Relaxed crystal structures

Sc2Au3 (I4/mmm), relaxed in r2SCAN:
{"group": "I4/mmm", "cell": {"a": 3.512, "c": 15.224}, "sites": [["Sc", "4e", 0, 0, 0.3916], ["Au", "2a", 0, 0, 0], ["Au", "4e", 0, 0, 0.1979]]}

Sc2Ag (Pnma), relaxed in r2SCAN:
{"group": "Pnma", "cell": {"a": 6.443, "b": 4.773, "c": 8.474}, "sites": [["Sc", "4c", 0.0188, 0.25, 0.6925], ["Sc", "4c", 0.1569, 0.25, 0.0764], ["Ag", "4c", 0.7346, 0.25, 0.0997]]}

YScAu (Pnma), relaxed in r2SCAN:
{"group": "Pnma", "cell": {"a": 7.057, "b": 4.773, "c": 8.469}, "sites": [["Y", "4c", 0.021, 0.25, 0.6785], ["Sc", "4c", 0.1418, 0.25, 0.0768], ["Au", "4c", 0.758, 0.25, 0.1032]]}

LaScAu (Pnma), relaxed in r2SCAN:
{"group": "Pnma", "cell": {"a": 8.164, "b": 4.829, "c": 7.935}, "sites": [["La", "4c", 0.0449, 0.25, 0.6573], ["Sc", "4c", 0.1359, 0.25, 0.0768], ["Au", "4c", 0.7999, 0.25, 0.1136]]}

BaSc4Au4 (P4/nmm), relaxed in r2SCAN:
{"group": "P4/nmm", "origin": 1, "cell": {"a": 4.805, "c": 17.865}, "sites": [["Au", "2c", 0, 0.5, -0.0029], ["Sc", "4f", 0, 0, 0.0941], ["Au", "2c", 0, 0.5, 0.18], ["Au", "2c", 0, 0.5, 0.796], ["Sc", "4f", 0, 0, 0.2836], ["Au", "2c", 0, 0.5, 0.3671], ["Ba", "2c", 0, 0.5, 0.554]]}

SrSc4Au4 (P4/nmm), relaxed in r2SCAN:
{"group": "P4/nmm", "origin": 1, "cell": {"a": 4.769, "c": 17.752}, "sites": [["Au", "2c", 0, 0.5, -0.0037], ["Sc", "4f", 0, 0, 0.0956], ["Au", "2c", 0, 0.5, 0.1828], ["Au", "2c", 0, 0.5, 0.7937], ["Sc", "4f", 0, 0, 0.2874], ["Au", "2c", 0, 0.5, 0.3749], ["Sr", "2c", 0, 0.5, 0.5565]]}

BaSc4Au3Sb (P4/nmm), relaxed in r2SCAN:
{"group": "P4/nmm", "origin": 1, "cell": {"a": 4.769, "c": 19.207}, "sites": [["Au", "2c", 0, 0.5, 0.0043], ["Sc", "4f", 0, 0, 0.0884], ["Au", "2c", 0, 0.5, 0.17], ["Au", "2c", 0, 0.5, 0.8055], ["Sc", "4f", 0, 0, 0.2644], ["Sb", "2c", 0, 0.5, 0.3723], ["Ba", "2c", 0, 0.5, 0.5718]]}

BaSc4Au3Sn (P4/nmm), relaxed in r2SCAN:
{"group": "P4/nmm", "origin": 1, "cell": {"a": 4.792, "c": 19.189}, "sites": [["Au", "2c", 0, 0.5, -0.0023], ["Sc", "4f", 0, 0, 0.0884], ["Au", "2c", 0, 0.5, 0.168], ["Au", "2c", 0, 0.5, 0.8056], ["Sc", "4f", 0, 0, 0.2652], ["Sn", "2c", 0, 0.5, 0.3677], ["Ba", "2c", 0, 0.5, 0.5738]]}

BaSc4Au3Ge (P4/nmm), relaxed in r2SCAN:
{"group": "P4/nmm", "origin": 1, "cell": {"a": 4.712, "c": 18.889}, "sites": [["Au", "2c", 0, 0.5, -0.0008], ["Sc", "4f", 0, 0, 0.0919], ["Au", "2c", 0, 0.5, 0.1733], ["Au", "2c", 0, 0.5, 0.7994], ["Sc", "4f", 0, 0, 0.2756], ["Ge", "2c", 0, 0.5, 0.3695], ["Ba", "2c", 0, 0.5, 0.5693]]}

BaSc4Au3In (P4/nmm), relaxed in r2SCAN:
{"group": "P4/nmm", "origin": 1, "cell": {"a": 4.877, "c": 18.49}, "sites": [["Au", "2c", 0, 0.5, -0.0108], ["Sc", "4f", 0, 0, 0.089], ["Au", "2c", 0, 0.5, 0.1778], ["Au", "2c", 0, 0.5, 0.8105], ["Sc", "4f", 0, 0, 0.2671], ["In", "2c", 0, 0.5, 0.3647], ["Ba", "2c", 0, 0.5, 0.5708]]}

BaSc4Au3Pb (P4/nmm), relaxed in r2SCAN:
{"group": "P4/nmm", "origin": 1, "cell": {"a": 4.807, "c": 19.223}, "sites": [["Au", "2c", 0, 0.5, -0.0025], ["Sc", "4f", 0, 0, 0.0878], ["Au", "2c", 0, 0.5, 0.1671], ["Au", "2c", 0, 0.5, 0.8063], ["Sc", "4f", 0, 0, 0.2633], ["Pb", "2c", 0, 0.5, 0.3685], ["Ba", "2c", 0, 0.5, 0.5747]]}
